Relaxed structures from a DFT study of these cases:
- a regular Si-Si bond with added F near the interface of nitrided SiO2 on Si(001)
- a regular Si-Si bond near the interface of nitrided SiO2 on Si(001)

They can include metastable forms and reference structures, such as a clean host or a free molecule. Learned potentials proposed many of the starting structures, and made any amorphous part.

A periodic cell (FH5N9O79Si169, charge -1), relaxed in r2SCAN:
263
Lattice="12.1738 0 0 0 12.1738 0 0.1774 0.0424 29.7856" pbc="T T T"
O 0.74 5.756 0.117
O 4.866 9.851 0.157
O 7.216 2.591 0.287
Si 10.698 11.72 0.335
Si 1.616 0.288 0.373
Si 4.036 5.383 0.544
Si 8.765 3.047 0.552
O 1.3 3.396 0.624
Si 10.771 7.874 0.589
Si 6.364 10.367 0.606
Si 5.785 1.915 0.665
Si 8.487 6.998 0.722
Si 3.422 9.282 0.719
Si 0.074 6.33 1.55
Si 9.793 1.261 1.731
Si 1.415 2.209 1.75
Si 10.952 9.869 1.799
Si 4.855 3.666 1.897
Si 8.606 4.966 1.874
Si 3.76 7.293 1.866
Si 7.356 8.649 1.897
Si 6.111 0.037 1.998
Si 2.426 10.935 1.967
Si 11.643 1.845 3.098
Si 10.552 5.44 3.08
Si 1.839 6.75 3.108
Si 8.031 0.618 3.22
Si 3.083 2.973 3.25
Si 6.738 4.323 3.195
Si 5.564 7.924 3.231
Si 9.176 9.285 3.239
Si 0.598 10.3 3.243
Si 4.25 11.643 3.299
Si 9.858 7.326 4.442
Si 0.045 0.029 4.524
Si 7.375 2.476 4.538
Si 11.05 3.657 4.514
Si 2.427 4.888 4.481
Si 6.152 6.114 4.59
Si 1.253 8.496 4.575
Si 4.9 9.755 4.566
Si 3.703 1.247 4.684
Si 8.595 11.026 4.656
Si 1.841 0.625 5.946
Si 9.208 3.081 5.89
Si 0.653 4.286 5.902
Si 4.277 5.494 5.869
Si 8.029 6.721 5.869
Si 11.601 7.924 5.917
Si 3.082 9.126 5.917
Si 6.738 10.373 5.927
Si 5.573 1.857 5.959
Si 10.439 11.621 5.966
Si 6.173 0.01 7.301
Si 9.81 1.28 7.295
Si 1.275 2.499 7.291
Si 4.943 3.716 7.268
Si 8.613 4.911 7.266
Si 0.05 6.11 7.274
Si 3.694 7.3 7.271
Si 7.375 8.531 7.257
Si 11.021 9.753 7.292
Si 2.492 10.944 7.284
Si 7.993 0.633 8.643
Si 3.126 3.147 8.636
Si 6.773 4.306 8.627
Si 5.541 7.895 8.619
Si 9.179 9.154 8.639
Si 4.364 11.531 8.632
Si 11.618 1.883 8.663
Si 10.417 5.524 8.652
Si 1.869 6.723 8.651
Si 0.663 10.34 8.665
F 2.037 0.69 8.772
Si 3.552 1.188 9.889
Si 12.228 0.018 10.012
Si 7.344 2.455 9.98
Si 11.021 3.709 10.01
Si 2.515 4.934 10.032
Si 6.156 6.11 10.023
Si 9.786 7.34 10.023
Si 1.249 8.522 10.037
Si 4.919 9.707 9.995
Si 8.565 10.967 10.007
Si 5.447 1.833 11.239
Si 9.181 3.092 11.321
Si 6.726 10.344 11.345
Si 10.405 11.565 11.341
Si 1.854 0.597 11.446
Si 0.688 4.282 11.379
Si 4.332 5.546 11.418
Si 7.972 6.721 11.403
Si 11.598 7.932 11.414
Si 3.08 9.133 11.394
Si 6.066 0.031 12.616
Si 9.824 1.259 12.627
Si 1.303 2.453 12.75
Si 4.987 3.654 12.661
Si 8.58 4.869 12.748
Si 12.217 6.088 12.756
Si 3.711 7.366 12.831
Si 7.342 8.555 12.755
Si 10.987 9.779 12.769
Si 2.42 10.929 12.787
Si 7.941 0.664 13.852
Si 3.194 3.066 14.026
Si 4.278 11.56 14.046
Si 11.629 1.824 14.054
Si 6.756 4.249 14.108
Si 10.413 5.416 14.126
Si 1.827 6.734 14.148
Si 9.157 9.182 14.112
Si 5.565 7.984 14.204
Si 0.602 10.347 14.211
Si 8.519 11.139 15.31
Si 3.753 1.232 15.386
Si 7.398 2.363 15.364
Si 2.523 4.847 15.378
Si 9.786 7.285 15.38
Si 12.18 0.054 15.536
Si 11.03 3.574 15.505
Si 6.157 6.045 15.498
Si 1.177 8.518 15.608
Si 4.962 9.888 15.562
Si 5.749 1.286 16.636
Si 1.861 0.923 16.741
Si 9.352 2.417 16.678
Si 0.875 3.872 16.713
Si 4.168 5.825 16.735
Si 7.927 6.968 16.723
Si 6.615 11.229 16.707
Si 10.106 12.183 16.698
Si 3.187 8.894 16.809
Si 11.375 8.062 16.892
O 7.255 8.486 17.023
H 10.788 9.43 16.966
O 3.712 7.364 17.054
O 1.386 2.409 17.291
H 5.577 1.843 18.005
O 0.721 4.889 17.982
O 2.328 12.16 18.014
O 9.003 3.215 18.12
O 4.231 5.17 18.238
N 9.957 11.345 18.253
O 0.416 10.48 18.388
N 7.181 10.799 18.374
Si 7.042 9.095 18.526
N 3.009 9.494 18.456
Si 1.955 10.802 18.821
Si 8.409 6.679 19.018
O 5.57 8.716 19.041
Si 8.471 11.659 19.109
Si 11.191 7.462 19.241
Si 11.197 10.58 19.209
O 8.19 1.087 19.315
O 8.135 8.272 19.422
Si 8.372 2.691 19.519
O 7.142 5.833 19.55
Si 0.839 5.222 19.555
Si 4.071 8.74 19.615
Si 3.806 5.596 19.748
N 9.947 6.198 19.68
O 0.424 6.789 19.747
O 6.897 3.279 19.906
O 3.703 7.199 19.969
O 2.34 4.98 20.099
N 10.97 9.017 20.054
O 11.883 4.34 20.313
O 1.963 11.04 20.421
O 11.339 11.701 20.398
Si 6.542 4.729 20.552
O 8.761 11.142 20.627
Si 10.36 4.795 20.706
O 4.945 4.929 20.696
N 9.391 3.293 20.804
O 4.053 9.631 20.978
Si 10.089 11.667 21.432
Si 2.92 10.586 21.64
Si 10.745 9.01 21.788
O 7.341 4.99 21.944
O 9.826 0.889 22.107
O 9.44 8.179 22.25
Si 9.311 2.396 22.314
O 10.475 5.339 22.254
O 3.477 11.954 22.295
O 10.492 10.489 22.436
O 12.051 8.467 22.585
O 2.173 9.719 22.769
O 7.847 2.24 23.037
O 5.847 0.51 23.082
O 10.383 3.004 23.346
Si 7.051 5.644 23.391
Si 10.987 4.486 23.537
O 5.454 5.532 23.477
O 7.439 7.211 23.544
Si 4.307 0.325 23.554
O 0.423 4.44 23.603
Si 0.955 9.107 23.614
Si 8.75 8.158 23.725
Si 6.989 1.228 23.988
O 2.9 5.238 23.996
O 3.855 1.78 24.147
O 8.397 9.643 24.302
O 7.795 4.775 24.539
O 7.922 0.069 24.567
Si 4.37 5.432 24.638
O 1.442 7.911 24.586
O 0.371 10.269 24.562
Si 1.574 4.64 24.708
H 9.664 7.52 24.665
O 4.152 11.402 24.736
O 10.378 5.031 24.927
O 10.293 11.449 25.081
O 6.185 1.957 25.235
Si 8.739 10.991 25.152
Si 4.627 2.46 25.435
O 1.88 3.292 25.538
O 4.662 4.083 25.489
O 4.504 6.793 25.502
Si 8.976 4.631 25.646
Si 11.666 10.915 25.738
O 1.101 5.653 25.852
O 5.357 9.392 25.88
Si 0.902 7.227 25.951
Si 4.354 10.655 26.139
O 9.05 3.13 26.247
O 11.504 7.444 26.207
Si 5.26 7.866 26.456
O 0.359 12.05 26.486
O 2.974 10.002 26.703
O 8.369 10.757 26.704
O 6.739 7.355 26.776
N 3.77 2.042 26.891
O 8.708 5.641 26.858
O 11.259 9.877 26.9
Si 2.286 2.932 27.069
O 1.699 7.778 27.228
O 9.214 8.189 27.23
O 4.849 11.747 27.245
Si 10.812 8.396 27.31
O 10.795 1.479 27.463
Si 8.142 7.008 27.478
Si 9.393 2.258 27.581
O 1.146 2.024 27.722
Si 2.865 8.742 27.731
Si 12.242 0.84 27.761
N 8.23 1.042 27.845
H 7.264 1.343 27.808
O 4.298 7.964 27.759
Si 4.207 0.846 28.046
O 2.34 4.246 28.038
Si 8.444 11.544 28.12
O 9.539 3.307 28.824
O 11.342 8.074 28.785
O 9.865 11.324 28.891
O 2.941 0.416 28.962
O 5.346 1.48 29.003
O 7.923 6.809 29.05
O 7.292 10.849 29.015
H 5.113 5.62 29.161
O 2.56 9.196 29.234
N 0.212 0.107 29.341
Si 2.094 4.696 29.599

A periodic cell (FH5N9O79Si169, charge +1), relaxed in r2SCAN:
263
Lattice="12.1738 0 0 0 12.1738 0 0.1774 0.0424 29.7856" pbc="T T T"
O 0.724 5.767 0.118
O 4.844 9.838 0.161
O 7.196 2.584 0.3
Si 10.682 11.713 0.319
Si 1.597 0.283 0.352
Si 8.746 3.038 0.539
Si 4.008 5.383 0.528
Si 5.761 1.907 0.649
O 1.265 3.413 0.635
Si 10.747 7.872 0.581
Si 6.343 10.356 0.594
Si 8.466 6.989 0.713
Si 3.397 9.273 0.709
Si 0.054 6.333 1.543
Si 9.772 1.25 1.719
Si 1.392 2.204 1.73
Si 10.923 9.866 1.795
Si 4.824 3.662 1.874
Si 8.589 4.954 1.864
Si 3.736 7.283 1.862
Si 7.324 8.633 1.89
Si 6.08 0.028 1.983
Si 2.399 10.931 1.954
Si 11.622 1.834 3.084
Si 10.539 5.424 3.066
Si 1.82 6.747 3.112
Si 8.001 0.61 3.194
Si 3.057 2.966 3.233
Si 6.702 4.324 3.163
Si 5.534 7.909 3.232
Si 9.143 9.271 3.225
Si 0.576 10.291 3.23
Si 4.221 11.633 3.285
Si 9.828 7.305 4.414
Si 12.185 0.016 4.508
Si 7.33 2.475 4.49
Si 11.036 3.64 4.507
Si 2.41 4.874 4.476
Si 6.125 6.092 4.587
Si 1.234 8.499 4.575
Si 4.875 9.753 4.557
Si 8.544 11.014 4.631
Si 3.679 1.241 4.667
Si 9.149 3.098 5.829
Si 1.813 0.613 5.928
Si 5.545 1.858 5.932
Si 0.645 4.265 5.907
Si 4.248 5.479 5.874
Si 8.006 6.71 5.851
Si 11.574 7.88 5.88
Si 3.069 9.129 5.923
Si 6.699 10.371 5.928
Si 10.395 11.599 5.92
Si 9.699 1.269 7.189
Si 7.347 8.518 7.236
Si 10.957 9.709 7.223
Si 6.101 0.018 7.288
Si 1.244 2.444 7.284
Si 4.896 3.681 7.273
Si 8.585 4.902 7.251
Si 12.207 6.09 7.273
Si 3.676 7.296 7.271
Si 2.45 10.965 7.274
Si 11.496 1.899 8.53
Si 7.942 0.623 8.618
Si 6.74 4.312 8.615
Si 10.402 5.496 8.644
Si 1.859 6.704 8.646
Si 5.522 7.902 8.611
Si 9.152 9.122 8.62
Si 0.627 10.253 8.574
Si 4.279 11.567 8.648
Si 3.075 3.067 8.659
Si 11.801 12.047 9.652
Si 3.817 1.271 9.996
Si 7.413 2.485 9.951
Si 11.044 3.685 10.007
Si 2.519 4.91 10.03
Si 6.152 6.121 10.02
Si 9.778 7.319 10.014
Si 1.239 8.505 10.044
Si 4.881 9.72 9.982
Si 8.487 10.935 9.966
F 0.909 0.504 10.666
Si 5.624 1.888 11.329
Si 9.216 3.102 11.327
Si 6.689 10.327 11.341
Si 10.297 11.516 11.333
Si 0.712 4.274 11.382
Si 4.338 5.551 11.412
Si 7.972 6.717 11.401
Si 11.589 7.911 11.405
Si 3.08 9.125 11.387
Si 2.304 0.749 11.692
Si 9.872 1.265 12.611
Si 6.125 12.19 12.648
Si 5.023 3.703 12.701
Si 1.396 2.543 12.848
Si 8.609 4.879 12.751
Si 12.232 6.083 12.76
Si 3.721 7.366 12.837
Si 7.351 8.552 12.753
Si 11.011 9.764 12.756
Si 2.496 10.9 12.833
Si 8.006 0.661 13.869
Si 11.685 1.804 14.053
Si 3.276 3.122 14.119
Si 6.806 4.265 14.133
Si 10.434 5.419 14.135
Si 9.175 9.182 14.108
Si 4.343 11.573 14.094
Si 1.841 6.743 14.153
Si 5.583 7.985 14.213
Si 0.618 10.367 14.212
Si 8.558 11.132 15.323
Si 3.796 1.244 15.428
Si 7.438 2.362 15.369
Si 2.548 4.892 15.426
Si 9.809 7.291 15.387
Si 11.062 3.565 15.494
Si 6.187 6.057 15.516
Si 12.21 0.055 15.557
Si 1.198 8.53 15.61
Si 5.005 9.887 15.592
Si 5.799 1.288 16.657
Si 9.388 2.414 16.69
Si 0.893 3.879 16.729
Si 7.953 6.982 16.745
Si 6.655 11.229 16.725
Si 10.134 12.181 16.717
Si 1.891 0.926 16.765
Si 4.201 5.851 16.763
Si 3.208 8.915 16.828
Si 11.395 8.077 16.898
H 10.807 9.446 16.939
O 7.272 8.498 17.032
O 3.753 7.392 17.052
O 1.411 2.415 17.289
H 5.636 1.862 18.018
O 0.714 4.887 17.99
O 2.347 12.162 18.031
O 9.04 3.22 18.117
O 4.26 5.187 18.25
N 9.979 11.347 18.259
O 0.427 10.489 18.385
N 7.208 10.805 18.38
Si 7.058 9.102 18.543
N 3.022 9.501 18.465
Si 1.963 10.804 18.84
Si 8.425 6.687 19.043
O 5.58 8.732 19.043
Si 8.494 11.67 19.123
Si 11.217 10.586 19.227
O 8.212 1.098 19.296
Si 11.207 7.471 19.257
O 8.151 8.281 19.434
Si 8.396 2.702 19.521
Si 0.85 5.228 19.567
O 7.154 5.842 19.553
Si 4.085 8.749 19.634
N 9.966 6.208 19.685
O 0.446 6.8 19.739
Si 3.824 5.602 19.766
O 6.917 3.29 19.885
O 3.719 7.205 19.974
O 2.355 4.982 20.091
N 10.984 9.024 20.059
O 11.896 4.351 20.326
O 1.959 11.029 20.435
O 11.354 11.711 20.406
Si 6.557 4.73 20.556
O 8.78 11.153 20.634
Si 10.372 4.801 20.722
O 4.96 4.927 20.702
N 9.405 3.3 20.807
O 4.061 9.642 20.988
Si 10.108 11.678 21.448
Si 2.921 10.586 21.659
Si 10.752 9.012 21.8
O 7.352 4.987 21.946
O 9.838 0.901 22.112
O 9.438 8.187 22.245
Si 9.31 2.402 22.325
O 10.474 5.35 22.263
O 3.468 11.962 22.297
O 10.508 10.494 22.443
O 12.058 8.46 22.583
O 2.179 9.711 22.78
O 7.84 2.24 23.029
O 5.841 0.512 23.082
O 10.373 3.017 23.358
Si 7.049 5.644 23.393
Si 10.984 4.495 23.549
O 5.452 5.522 23.476
O 7.434 7.211 23.535
Si 4.301 0.332 23.556
O 0.418 4.445 23.6
Si 0.957 9.097 23.62
Si 8.741 8.162 23.72
Si 6.982 1.231 23.986
O 2.895 5.23 23.994
O 3.85 1.787 24.146
O 8.384 9.648 24.29
O 7.793 4.777 24.54
O 7.92 0.077 24.568
Si 4.365 5.429 24.636
O 1.439 7.9 24.591
O 0.364 10.257 24.564
Si 1.569 4.635 24.706
H 9.656 7.528 24.663
O 4.14 11.407 24.736
O 10.375 5.039 24.939
Si 8.727 10.99 25.145
O 10.284 11.441 25.082
O 6.18 1.96 25.237
Si 4.622 2.463 25.434
O 1.864 3.283 25.535
O 4.653 4.085 25.499
O 4.494 6.792 25.497
Si 8.971 4.632 25.649
Si 11.657 10.906 25.735
O 1.096 5.643 25.856
O 5.345 9.389 25.875
Si 0.893 7.215 25.952
Si 4.341 10.649 26.131
O 9.041 3.126 26.242
O 11.495 7.436 26.211
Si 5.249 7.864 26.451
O 0.351 12.044 26.481
O 2.96 9.998 26.699
O 8.35 10.749 26.698
O 6.728 7.353 26.775
N 3.757 2.038 26.888
O 8.698 5.632 26.867
O 11.25 9.874 26.905
Si 2.272 2.923 27.061
O 1.685 7.767 27.234
O 9.204 8.184 27.241
O 4.838 11.736 27.245
Si 10.801 8.392 27.306
O 10.781 1.472 27.468
Si 8.129 7.003 27.474
Si 9.379 2.251 27.57
Si 12.23 0.836 27.748
H 7.249 1.331 27.749
O 1.139 2.014 27.731
Si 2.853 8.736 27.721
N 8.214 1.037 27.841
O 4.287 7.963 27.758
Si 4.192 0.837 28.033
O 2.319 4.237 28.037
Si 8.424 11.537 28.109
O 9.522 3.298 28.82
O 11.331 8.075 28.788
O 9.842 11.318 28.891
O 2.932 0.403 28.962
O 5.329 1.471 28.995
O 7.902 6.801 29.049
O 7.278 10.839 29.015
H 5.1 5.626 29.159
O 2.54 9.188 29.229
N 0.195 0.098 29.335
Si 2.068 4.697 29.586

A periodic cell (FH5N9O79Si169, net moment 1 μB), relaxed in r2SCAN:
263
Lattice="12.1738 0 0 0 12.1738 0 0.1774 0.0424 29.7856" pbc="T T T"
O 0.751 5.762 0.126
O 4.87 9.857 0.161
O 7.222 2.586 0.296
Si 10.702 11.721 0.327
Si 1.619 0.283 0.363
Si 8.769 3.046 0.547
Si 4.041 5.379 0.544
O 1.298 3.4 0.631
Si 10.771 7.877 0.587
Si 6.371 10.366 0.599
Si 5.789 1.91 0.658
Si 8.488 6.999 0.721
Si 3.423 9.285 0.708
Si 0.08 6.339 1.551
Si 9.8 1.259 1.733
Si 1.418 2.207 1.747
Si 10.947 9.871 1.803
Si 4.864 3.664 1.901
Si 8.609 4.964 1.877
Si 3.765 7.295 1.86
Si 7.357 8.649 1.906
Si 6.122 0.035 2
Si 2.426 10.935 1.967
Si 11.649 1.839 3.098
Si 10.557 5.437 3.076
Si 1.849 6.766 3.107
Si 8.041 0.614 3.218
Si 3.09 2.968 3.246
Si 6.748 4.316 3.198
Si 5.561 7.924 3.233
Si 9.175 9.289 3.248
Si 0.596 10.299 3.237
Si 4.258 11.637 3.288
Si 9.861 7.32 4.443
Si 0.031 0.017 4.528
Si 7.397 2.472 4.545
Si 11.047 3.65 4.515
Si 2.442 4.898 4.469
Si 6.151 6.11 4.59
Si 1.258 8.505 4.586
Si 4.906 9.761 4.575
Si 3.718 1.24 4.679
Si 8.597 11.032 4.674
Si 1.849 0.604 5.919
Si 5.589 1.857 5.948
Si 9.231 3.056 5.915
Si 0.666 4.291 5.871
Si 4.281 5.487 5.872
Si 8.024 6.722 5.861
Si 11.604 7.908 5.916
Si 3.089 9.137 5.931
Si 6.734 10.383 5.942
Si 10.437 11.634 5.987
Si 1.281 2.474 7.202
Si 6.15 0.024 7.316
Si 4.935 3.694 7.272
Si 8.604 4.909 7.253
Si 0.054 6.092 7.282
Si 3.696 7.298 7.276
Si 7.377 8.532 7.258
Si 11.016 9.743 7.281
Si 2.468 10.957 7.296
Si 9.891 1.294 7.362
Si 8.01 0.642 8.628
Si 3.107 3.061 8.611
Si 6.765 4.314 8.617
Si 10.385 5.552 8.641
Si 5.538 7.908 8.619
Si 9.177 9.163 8.641
Si 4.309 11.571 8.645
Si 1.881 6.693 8.653
Si 0.664 10.292 8.657
Si 11.791 1.926 8.784
F 1.063 2.388 9.872
Si 3.674 1.213 9.986
Si 7.347 2.461 9.961
Si 10.946 3.763 10.02
Si 2.507 4.888 10.024
Si 6.152 6.117 10.021
Si 9.78 7.357 10.026
Si 1.263 8.488 10.043
Si 4.891 9.723 9.991
Si 8.551 10.976 10
Si 12.199 12.09 9.998
Si 5.514 1.839 11.293
Si 9.149 3.103 11.334
Si 6.715 10.34 11.334
Si 1.853 0.565 11.376
Si 0.653 4.304 11.39
Si 4.322 5.538 11.4
Si 7.967 6.722 11.401
Si 11.594 7.934 11.418
Si 3.08 9.114 11.402
Si 10.388 11.544 11.351
Si 9.832 1.263 12.616
Si 6.074 12.179 12.64
Si 1.296 2.435 12.721
Si 4.971 3.666 12.674
Si 8.566 4.877 12.759
Si 12.216 6.103 12.771
Si 3.71 7.347 12.83
Si 7.334 8.553 12.75
Si 10.984 9.771 12.78
Si 2.427 10.925 12.767
Si 7.957 0.659 13.853
Si 3.175 3.051 14.024
Si 11.64 1.814 14.052
Si 6.75 4.249 14.119
Si 10.408 5.419 14.131
Si 9.147 9.175 14.115
Si 4.269 11.549 14.051
Si 1.824 6.741 14.16
Si 5.559 7.977 14.205
Si 0.607 10.351 14.204
Si 8.52 11.133 15.312
Si 3.752 1.226 15.385
Si 7.4 2.357 15.361
Si 2.518 4.842 15.37
Si 9.777 7.281 15.386
Si 12.178 0.048 15.537
Si 11.033 3.569 15.495
Si 6.152 6.045 15.503
Si 1.176 8.526 15.61
Si 4.961 9.882 15.565
Si 5.75 1.281 16.632
Si 1.859 0.917 16.742
Si 9.357 2.413 16.678
Si 0.874 3.869 16.714
Si 4.159 5.822 16.739
Si 7.921 6.967 16.734
Si 6.614 11.224 16.708
Si 10.107 12.175 16.701
Si 3.183 8.894 16.816
Si 11.371 8.066 16.892
O 3.702 7.36 17.046
O 7.247 8.485 17.024
H 10.784 9.433 16.955
O 1.385 2.405 17.285
H 5.578 1.847 17.997
O 0.722 4.888 17.977
O 2.328 12.155 18.012
O 9.007 3.214 18.114
O 4.224 5.167 18.237
N 9.956 11.341 18.252
O 0.414 10.479 18.386
N 7.181 10.799 18.371
Si 7.039 9.095 18.53
N 3.008 9.491 18.459
Si 1.953 10.8 18.825
Si 8.406 6.681 19.028
O 5.566 8.716 19.04
Si 8.47 11.66 19.111
Si 11.19 7.463 19.244
Si 11.197 10.579 19.212
O 8.19 1.089 19.305
O 8.135 8.276 19.423
Si 8.374 2.692 19.516
Si 0.838 5.221 19.553
O 7.138 5.838 19.555
Si 4.07 8.739 19.621
N 9.946 6.2 19.679
O 0.425 6.79 19.739
Si 3.804 5.592 19.752
O 6.899 3.282 19.897
O 3.702 7.196 19.967
O 2.337 4.977 20.098
N 10.969 9.018 20.054
O 11.88 4.339 20.306
O 1.96 11.037 20.423
O 11.337 11.703 20.397
Si 6.541 4.727 20.554
O 8.759 11.144 20.627
Si 10.36 4.795 20.706
O 4.943 4.923 20.695
N 9.391 3.294 20.801
O 4.052 9.631 20.981
Si 10.088 11.669 21.433
Si 2.919 10.586 21.644
Si 10.744 9.01 21.79
O 7.339 4.985 21.945
O 9.824 0.891 22.106
O 9.438 8.178 22.249
Si 9.31 2.398 22.314
O 10.476 5.341 22.251
O 3.474 11.956 22.294
O 10.491 10.49 22.436
O 12.051 8.466 22.584
O 2.173 9.718 22.772
O 7.845 2.243 23.035
O 5.846 0.514 23.078
O 10.38 3.008 23.346
Si 7.048 5.644 23.391
Si 10.986 4.489 23.536
O 5.45 5.532 23.476
O 7.435 7.211 23.541
Si 4.307 0.329 23.551
O 0.421 4.442 23.605
Si 0.954 9.104 23.614
Si 8.746 8.158 23.723
Si 6.988 1.23 23.984
O 2.897 5.238 24
O 3.854 1.783 24.147
O 8.395 9.645 24.298
O 7.791 4.778 24.543
O 7.921 0.072 24.566
Si 4.368 5.432 24.639
O 1.439 7.908 24.587
O 0.369 10.266 24.562
Si 1.572 4.64 24.711
H 9.659 7.522 24.667
O 4.155 11.406 24.735
O 10.375 5.037 24.925
Si 8.737 10.992 25.146
O 10.292 11.451 25.082
O 6.186 1.957 25.235
Si 4.629 2.462 25.432
O 1.877 3.292 25.542
O 4.66 4.084 25.493
O 4.504 6.792 25.505
Si 8.975 4.636 25.645
Si 11.665 10.915 25.735
O 1.1 5.651 25.858
O 5.358 9.392 25.88
Si 0.9 7.225 25.952
Si 4.356 10.655 26.134
O 9.052 3.134 26.246
O 11.502 7.443 26.213
Si 5.259 7.866 26.457
O 0.36 12.05 26.484
O 2.974 10.005 26.7
O 8.367 10.756 26.7
O 6.737 7.357 26.785
N 3.772 2.042 26.891
O 8.709 5.642 26.862
O 11.258 9.881 26.903
Si 2.289 2.931 27.068
O 1.695 7.78 27.231
O 9.214 8.191 27.243
O 4.854 11.743 27.245
Si 10.811 8.4 27.31
O 10.8 1.484 27.47
Si 8.142 7.009 27.48
Si 9.397 2.26 27.575
O 1.155 2.021 27.732
Si 2.864 8.745 27.724
Si 12.247 0.841 27.755
N 8.233 1.044 27.84
H 7.268 1.338 27.752
O 4.296 7.968 27.761
Si 4.21 0.843 28.04
O 2.342 4.244 28.042
Si 8.446 11.546 28.111
O 9.542 3.307 28.824
O 11.344 8.083 28.789
O 9.866 11.331 28.89
O 2.948 0.409 28.963
O 5.346 1.477 29.004
O 7.3 10.847 29.014
O 7.923 6.808 29.055
H 5.124 5.617 29.166
O 2.56 9.203 29.23
N 0.216 0.104 29.34
Si 2.097 4.695 29.599
